Relaxed structures: amorphous La54Hf24Al22 oxynitride with 48% N

A learned potential made each cell by melting and quenching, and DFT then relaxed it at 0 K.

A cell of the glass, with its volume free (Al10Hf10La23N27O29), relaxed in r2SCAN+rVV10:
99
Lattice="11.6043 0 0 0 11.6043 0 0 0 11.6043" pbc="T T T"
La 8.232 8.366 0.051
N 4.649 0.887 0.155
La 10.008 1.133 0.535
O 3.585 8.928 0.533
La 10.427 4.801 0.622
Hf 2.612 4.909 0.576
O 9.841 10.345 0.68
La 6.543 3.812 0.788
O 11.492 2.828 0.949
Hf 4.981 7.036 0.912
N 2.659 2.884 1.007
O 6.865 6.234 1.112
La 6.663 0.518 1.284
Hf 0.41 7.474 1.416
N 10.034 7.216 1.533
O 4.536 4.98 1.583
Al 3.724 1.549 1.676
O 8.647 3.508 1.794
N 1.355 5.721 1.954
O 5.559 10.415 2.393
O 4.178 7.424 2.742
La 10.032 9.5 2.825
N 5.383 2.415 2.855
N 0.968 8.693 2.878
La 3.186 9.758 2.902
N 2.529 0.731 2.956
La 1.077 3.121 2.974
La 8.28 6.127 3.018
Al 4.664 4.188 3.242
N 10.599 1.671 3.377
Al 9.48 3.175 3.355
O 10.28 4.756 3.504
N 7.596 8.659 3.597
N 7.696 0.281 3.795
Hf 2.362 6.348 3.786
Al 6.679 10.274 3.777
O 5.952 5.178 3.98
Al 6.832 1.983 4.133
N 3.106 4.458 4.201
Hf 0.917 0.278 4.389
Al 9.507 0.556 4.365
O 10.18 7.76 4.531
N 8.231 3.116 4.691
La 5.57 7.429 4.763
N 10.741 10.752 4.795
La 3.841 1.082 5.083
N 0.819 6.054 5.063
O 3.112 7.854 5.089
Al 8.563 8.233 5.127
O 5.515 10.294 5.19
N 2.174 10.551 5.301
Hf 10.41 5.791 5.464
N 8.113 6.414 5.503
La 0.637 8.629 5.533
N 1.477 1.75 5.692
O 5.954 1.955 5.709
O 9.334 0.973 6.124
Al 9.281 2.739 6.231
La 6.754 4.445 6.153
O 10.599 3.911 6.287
La 1.668 4.139 6.266
N 8.387 9.468 6.458
La 6.928 0.052 6.81
La 3.84 9.451 6.851
Hf 9.907 10.727 6.963
O 5.469 7.544 7.092
O 10.423 6.832 7.204
O 3.865 0.334 7.419
O 8.152 2.895 7.576
O 0.051 10.059 7.689
La 1.582 0.536 7.856
La 8.177 7.535 7.953
O 1.387 5.387 8.139
O 7.179 5.337 8.275
O 3.875 4.374 8.405
N 9.081 11.308 8.711
O 6.197 0.245 8.968
La 5.127 6.177 9.057
N 3.349 9.081 9.146
N 2.255 2.379 9.185
Al 2.236 4.265 9.19
La 11.118 6.247 9.3
La 4.657 2.113 9.437
Hf 7.991 3.653 9.434
N 9.444 8.084 9.83
Al 7.786 0.307 9.864
La 10.92 10.042 10.067
O 6.038 4.011 10.211
N 9.466 4.726 10.178
La 5.005 10.26 10.57
N 0.156 0.65 10.711
N 1.203 4.49 10.738
Hf 2.628 8.066 10.659
N 7.91 1.932 10.785
O 5.931 8.019 10.908
N 3.651 6.338 11.039
O 0.662 7.996 11.008
Hf 1.307 2.316 11.07
O 7.283 10.688 11.126

A cell of the glass, with its volume free (Al9Hf10La23N26O29), relaxed in r2SCAN+rVV10:
97
Lattice="11.4293 0 0 0 11.4293 0 0 0 11.4293" pbc="T T T"
La 1.195 6.988 0.101
O 9.059 0.641 0.348
N 9.907 3.466 0.427
La 10.72 9.983 0.409
La 8.124 7.279 0.471
N 5.171 6.597 0.91
N 5.18 9.818 0.853
O 4.128 2.329 0.964
La 2.906 10.896 1.024
N 0.805 1.104 1.153
O 10.411 7.191 1.267
N 1.299 9.345 1.542
La 7.041 11.39 1.594
La 2.202 3.135 1.761
La 5.72 4.407 1.848
O 7.851 5.582 2.148
Hf 5.266 8.211 2.093
La 10.356 4.871 2.207
O 1.202 5.923 2.39
O 6.909 2.226 2.478
O 10.074 9.964 2.633
N 7.252 8.369 2.671
La 0.547 0.072 3.344
La 0.22 8.076 3.342
Al 8.584 9.496 3.442
O 2.502 1.36 3.465
N 3.981 4.012 3.648
O 3.911 8.183 3.56
Hf 7.895 6.662 3.875
La 4.852 1.697 3.991
N 7.795 11.085 3.969
O 0.21 3.698 4.135
La 2.725 5.894 4.214
O 9.248 5.173 4.266
La 8.395 2.026 4.356
N 9.22 8.185 4.57
N 1.771 9.696 4.866
Al 3.498 9 5.093
O 6.697 6.078 5.346
N 6.544 2.489 5.543
O 0.069 0.556 5.581
La 1.798 2.563 5.638
N 0.16 6.604 5.616
Hf 10.649 4.656 5.701
O 4.76 10.006 5.905
La 7.223 10.216 6.025
O 3.914 1.996 6.109
O 3.486 7.456 6.056
O 9.247 3.089 6.337
La 5.007 4.287 6.325
Hf 9.909 7.732 6.386
O 2.675 4.757 6.463
Hf 1.068 10.438 6.577
Al 7.689 6.008 6.889
O 9.459 5.781 7.019
O 0.258 3.689 7.157
N 8.174 0.466 7.253
N 7.816 7.862 7.28
N 11.008 9.205 7.269
La 1.575 7.062 7.43
Hf 7.466 2.496 7.475
O 1.743 0.739 7.635
La 10.537 1.492 7.709
La 4.189 0.357 7.789
N 6.954 4.603 7.761
O 2.504 9.457 7.822
La 5.01 7.998 7.877
O 5.757 1.981 8.51
N 4.493 5.702 9.023
Al 10.722 9.647 9.043
La 2.315 4.139 9.051
Al 8.091 7.849 9.125
O 5.418 10.143 9.095
La 10.119 4.589 9.259
O 0.719 5.878 9.345
N 8.745 2.413 9.353
Al 1.602 0.993 9.467
O 3.267 1.934 9.53
La 7.8 11.238 9.511
Hf 6.5 5.39 9.591
Al 2.304 9.355 9.591
N 11.089 11.419 9.641
N 0.617 2.59 9.76
N 8.494 6.127 9.873
N 6.392 7.749 9.944
O 0.655 8.768 9.882
N 9.153 9.147 9.939
O 2.509 10.997 10.161
N 3.473 8.165 10.316
Hf 5.086 2.303 10.533
Al 5.177 9.048 10.575
Al 4.089 6.416 10.765
N 6.371 3.863 10.989
N 6.509 1.072 11.078
Hf 10.893 1.706 11.178
Hf 8.073 2.598 11.235
O 2.787 5.23 11.279

A cell of the glass, with its volume free (Al10Hf10La23N27O29), relaxed in r2SCAN+rVV10:
99
Lattice="11.4949 0 0 0 11.4949 0 0 0 11.4949" pbc="T T T"
O 10.189 10.748 0.03
Hf 3.837 7.069 0.126
N 7.65 1.119 0.191
La 0.236 1.211 0.201
O 7.9 7.518 0.248
O 9.326 3.675 0.438
O 5.091 5.397 0.372
Hf 6.387 8.957 0.43
La 3.03 3.711 0.866
La 7.394 5.15 0.917
Al 9.509 7.656 1.08
N 5.223 10.702 1.214
La 11.207 4.688 1.528
Al 6.807 0.069 1.556
N 7.897 10.016 1.612
Al 9.685 10.485 1.73
O 2.944 6.126 1.806
N 5.307 7.921 1.83
N 10.661 8.926 1.928
O 1.084 2.657 1.981
La 1.621 8.027 2.179
La 8.635 2.226 2.346
O 10.341 0.518 2.405
O 9.086 6.628 2.506
Al 4.691 9.576 2.601
O 2.95 9.831 2.646
O 4.29 3.231 2.88
N 7.098 4.304 3.024
O 0.246 6.212 3.108
La 3.654 0.999 3.241
N 6.66 1.097 3.154
La 4.823 5.714 3.249
O 10.205 3.578 3.461
La 7.264 8.387 3.604
Hf 10.583 7.907 3.741
La 0.197 1.772 4.203
Hf 6.166 2.933 4.346
N 5.407 9.993 4.255
O 1.894 0.272 4.527
Al 6.205 0.094 4.655
La 8.735 5.174 4.721
N 0.772 8.264 4.776
N 3.527 7.035 4.907
N 9.169 8.459 5.003
La 1.517 5.686 5.06
O 1.856 3.27 5.188
La 2.683 9.544 5.206
N 4.82 1.408 5.322
N 6.577 6.793 5.3
N 5.074 4.355 5.485
N 7.835 2.938 5.671
O 10.879 5.433 6.016
O 7.409 11.444 6.02
Hf 3.613 3.149 6.242
Hf 4.792 6.402 6.306
O 10.286 1.369 6.509
Al 8.447 1.387 6.614
La 7.461 8.67 6.683
La 11.067 7.957 7.003
O 3.211 5.126 7.167
O 1.472 9.533 7.241
La 10.96 3.576 7.47
O 8.935 7.234 7.465
O 4.88 8.144 7.585
La 5.456 0.324 7.69
La 6.842 3.892 7.715
O 4.689 2.526 7.86
La 0.58 11.488 8.132
N 1.733 2.929 8.322
O 2.975 0.107 8.415
N 7.767 1.464 8.446
N 0.997 6.538 8.686
N 9.167 4.261 8.767
La 2.69 8.28 8.755
N 6.344 6.061 9.013
N 10.553 9.614 8.986
Hf 2.274 4.853 9.064
Al 5.783 7.829 9.132
O 7.178 9.017 9.139
Hf 3.278 1.946 9.327
La 8.799 6.549 9.507
O 10.427 1.572 9.802
O 3.746 6.25 9.758
La 8.593 11.003 9.783
N 5.037 0.765 9.973
Hf 8.796 2.823 10.085
O 3.886 3.787 10.056
Al 5.314 4.922 10.121
N 6.697 3.581 10.39
N 4.837 8.604 10.54
O 1.164 10.809 10.488
Al 6.317 1.801 10.638
Al 0.74 6.544 10.577
Hf 11.364 9.276 10.779
N 1.333 4.862 11.058
La 3.564 10.762 11.054
O 2.561 1.564 11.247
N 10.626 7.114 11.238
N 1.908 8.045 11.162

A cell of the glass, with its volume free (Al9Hf10La24N27O29), relaxed in r2SCAN+rVV10:
99
Lattice="11.5648 0 0 0 11.5648 0 0 0 11.5648" pbc="T T T"
N 3.095 0.604 0.14
La 3.404 3.043 0.073
O 9.602 8.917 0.089
La 6.812 4.657 0.162
La 5.765 0.136 0.362
O 7.877 0.97 0.381
La 10.281 11.28 0.481
La 10.753 4.025 0.705
O 4.074 5.703 0.872
Al 2.093 10.788 0.891
Hf 8.449 7.581 1.116
La 4.764 7.987 1.096
O 6.594 9.563 1.105
O 1.57 3.557 1.33
N 9.918 6.252 1.301
O 6.682 6.526 1.606
N 3.231 9.624 1.801
N 10.326 1.988 1.942
N 6.821 3.134 2.01
O 1.089 7.267 2.139
N 0.766 10.978 2.333
Hf 8.366 1.654 2.391
O 8.854 11.097 2.521
La 2.488 5.321 2.727
La 0.969 1.875 2.898
Hf 1.455 9.083 2.909
O 3.904 2.049 3.003
Al 5.661 2.282 3.121
N 6.313 0.453 3.202
N 8.336 8.123 3.185
Hf 7.287 9.902 3.204
O 0.23 4.636 3.524
La 10.475 6.602 3.618
La 3.985 11.055 3.676
La 6.566 6.506 3.881
O 11.366 8.799 4.114
N 4.104 6.47 4.193
La 10.387 10.984 4.21
N 5.544 9.077 4.359
O 2.638 9.111 4.528
N 8.74 1.793 4.678
O 5.941 2.704 4.861
O 2.733 4.159 4.889
Al 4.062 8.131 4.943
O 2.253 0.373 5.1
O 11.465 1.682 5.082
N 7.89 10.389 5.24
Hf 7.077 0.765 5.287
O 8.319 6.056 5.386
La 3.741 2.134 5.592
La 0.501 4.27 5.79
O 11.427 6.491 5.888
Al 9.968 1.97 6.028
Al 6.149 9.857 6.035
Hf 3.674 5.593 6.129
La 7.558 3.922 6.23
La 8.798 8.251 6.228
La 1.089 8.371 6.268
N 5.303 11.507 6.343
O 11.3 10.313 6.395
Hf 0.968 0.492 6.668
O 9.899 3.578 6.819
N 3.667 7.671 6.758
O 1.685 2.379 7.094
N 5.464 5.419 7.092
O 7.291 1.558 7.266
N 6.656 8.644 7.345
O 10.552 1.065 7.462
N 2.307 4.936 7.625
Al 5.623 1.022 7.885
N 4.562 2.607 7.85
Hf 5.28 7.327 7.983
Al 2.826 3.21 8.293
N 1.723 11.223 8.364
Al 5.503 4.103 8.513
O 9.265 8.176 8.455
O 7.293 3.985 8.604
N 0.801 8.14 8.583
La 10.884 10.212 8.819
La 11.347 2.984 8.975
Hf 1.286 6.177 8.962
La 9.071 5.704 9.183
La 2.707 9.135 9.526
O 6.035 0.499 9.57
La 8.294 1.59 9.57
O 8.86 10.913 9.718
N 2.001 2.689 9.822
La 7.552 9.073 9.768
N 11.24 5.368 9.906
N 4.942 7.706 10.02
N 4.829 4.519 10.142
Hf 1.583 0.654 10.167
N 11.147 1.176 10.346
N 2.314 6.808 10.54
Al 3.998 6.083 10.616
O 8.953 3.752 10.731
O 7.846 6.849 10.733
N 1.011 10.148 11.05
La 0.075 7.585 11.517

A cell of the glass, with its volume free (Al9Hf12La23N28O30), relaxed in r2SCAN+rVV10:
102
Lattice="11.7255 0 0 0 11.7255 0 0 0 11.7255" pbc="T T T"
N 2.309 5.739 0.165
Hf 0.069 5.953 0.171
N 0.648 8.141 0.185
La 7.23 8.091 0.347
O 6.676 0.756 0.4
La 4.23 1.577 0.514
La 4.845 5.316 0.77
N 0.706 11.086 0.924
La 11.18 1.636 1.063
N 8.646 2.825 1.243
N 11.454 4.161 1.379
Hf 2.442 7.58 1.389
La 10.66 9.334 1.429
O 7.33 5.618 1.734
N 10.249 6.693 1.72
O 4.499 7.483 1.69
O 1.878 1.785 1.797
La 8.028 11.416 1.937
Hf 9.498 4.69 1.952
O 4.116 0.003 2.188
O 4.305 3.535 2.252
N 7.465 9.12 2.305
O 2.649 9.469 2.251
Hf 2.092 11.548 2.341
La 1.839 4.116 2.495
O 10.25 11.642 2.734
La 6.681 3.321 2.781
N 1.555 6.669 2.902
La 5.071 9.684 2.995
Al 11.487 7.01 3.172
La 8.035 7.297 3.671
N 11.093 8.774 3.672
N 6.965 0.005 3.988
N 9.184 4.575 3.995
O 1.284 11.442 4.131
Hf 11.013 10.81 4.478
La 2.001 8.762 4.587
O 1.251 3.481 4.655
N 6.131 3.071 4.926
O 11.358 6.469 4.901
O 6.615 8.712 4.944
Al 7.47 10.266 5.046
La 10.582 2.715 5.083
O 4.029 9.876 5.246
La 3.782 2.969 5.421
Al 9.958 5.522 5.439
N 9.245 9.897 5.57
Hf 6.632 1.178 5.653
N 10.791 0.602 5.811
N 8.839 6.839 6.032
Hf 10.593 8.297 5.95
N 0.433 9.74 6.124
O 4.672 0.948 6.192
O 3.794 5.043 6.174
La 1.396 5.329 6.377
O 2.272 7.424 6.374
La 7.324 4.388 6.494
La 1.415 0.644 6.603
N 8.389 1.931 6.643
N 10.647 4.49 6.848
N 6.983 11.031 6.751
Hf 4.687 10.731 6.93
Hf 9.119 11.635 6.868
O 2.202 2.967 7.325
La 7.163 8.259 7.324
O 6.149 6.291 7.486
N 11.109 7.69 7.895
N 2.932 11.194 7.921
La 1.627 8.873 7.995
Hf 4.478 5.375 8.064
N 5.608 3.75 8.288
O 0.131 1.444 8.405
Hf 10.115 5.956 8.435
O 8.492 4.586 8.563
N 5.379 9.562 8.581
La 9.602 2.58 8.726
O 2.468 5.634 8.805
N 9.494 11.287 8.822
Al 3.412 0.353 9.449
La 1.397 3.318 9.378
O 8.539 7.245 9.374
Al 11.181 0.182 9.476
O 5.115 0.938 9.532
Al 5.866 2.537 9.583
La 10.156 9.043 9.691
N 0.411 10.376 9.708
O 7.622 1.975 9.888
La 7.054 11.186 9.874
La 7.038 5.37 10.02
N 11.147 5.292 10.073
N 4.844 6.122 10.148
Al 4.47 9.372 10.164
O 2.694 1.73 10.337
Al 3.026 6.464 10.302
O 3.012 8.293 10.373
O 10.703 1.412 10.666
O 3.433 10.818 10.735
Hf 1.57 9.943 11.236
N 5.902 3.342 11.342
O 5.773 9.563 11.337
O 8.735 9.815 11.487
Al 7.442 2.312 11.666

A cell of the glass, with its volume free (Al10Hf10La23N27O29), relaxed in r2SCAN+rVV10:
99
Lattice="11.4852 0 0 0 11.4852 0 0 0 11.4852" pbc="T T T"
N 5.906 0.87 0.137
O 6.741 6.597 0.149
N 10.493 4.598 0.342
La 2.725 8.456 0.48
N 7.608 3.735 0.584
O 0.195 10.481 0.751
La 3.443 0.669 1.034
La 3.131 4.735 1.054
Hf 7.453 1.723 1.176
La 10.394 7.264 1.223
La 11.044 1.963 1.315
Hf 6.2 10.355 1.354
Al 9.044 4.436 1.569
N 3.967 6.876 1.801
N 4.187 10.26 1.844
O 8.048 11.241 1.751
O 4.141 2.888 2.084
O 1.296 3.337 2.105
N 1.07 7.102 2.192
La 6.355 6.913 2.532
N 9.018 5.969 2.643
N 9.534 3.306 3.043
N 6.641 9.274 3.025
O 6.621 1.678 3.096
La 0.725 10.204 3.126
O 10.619 0.462 3.284
O 2.192 0.78 3.263
Al 5.445 2.949 3.329
La 0.152 5.123 3.395
O 10.217 9.027 3.436
Hf 2.771 6.996 3.456
Hf 2.574 2.741 3.625
O 6.29 4.502 3.597
O 2.751 4.927 3.637
La 8.474 10.586 3.955
La 4.628 9.841 4.205
O 2.397 8.953 4.28
Hf 8.159 4.927 4.425
O 7.671 6.869 4.739
La 10.371 2.093 4.78
N 4.297 2.698 4.795
N 4.555 7.168 4.895
O 1.196 2.961 5.156
N 0.898 6.544 5.222
La 10.238 7.724 5.425
La 4.245 4.829 5.719
O 9.874 5.063 5.711
O 8.595 1.052 5.776
N 4.793 0.152 5.893
Hf 6.24 7.288 6.188
O 9.216 9.848 6.174
La 2.661 0.998 6.341
La 6.402 1.84 6.255
N 7.242 4.579 6.388
La 2.459 7.783 6.485
N 6.19 9.236 6.743
O 0.473 11.446 6.684
La 0.557 4.591 6.919
Al 7.969 9.319 7.308
Al 4.898 10.457 7.25
O 2.572 5.509 7.383
O 0.321 8.617 7.42
N 8.291 7.489 7.471
Hf 8.795 5.605 7.64
La 9.735 0.244 7.717
N 2.919 10.005 7.675
O 5.111 3.385 7.837
N 5.299 6.331 7.784
Al 1.062 10.208 7.806
Al 6.249 4.753 7.968
O 2.493 1.863 8.48
N 10.664 5.906 8.541
O 7.48 1.579 8.609
N 11.2 3.163 8.914
N 8.289 10.285 8.853
N 5.101 11.154 8.939
Hf 11.076 7.779 9.195
N 7.519 5.069 9.284
O 0.089 10.464 9.332
La 3.54 6.045 9.383
Al 3.696 10.005 9.43
Al 1.267 2.483 9.602
La 4.405 2.384 9.695
La 6.84 7.808 9.7
Hf 6.847 0.03 9.774
La 8.984 3.093 9.906
O 4.197 8.323 9.941
Hf 0.24 4.973 10.247
N 1.044 6.994 10.349
N 2.106 4.008 10.367
O 9.667 8.136 10.587
O 4.98 4.51 10.715
Al 1.01 11.056 10.738
N 2.713 10.587 10.807
O 1.02 1.326 10.949
Al 6.704 4.941 11.027
O 6.955 9.7 11.132
N 9.065 1.226 11.282
La 9.384 10.384 11.357
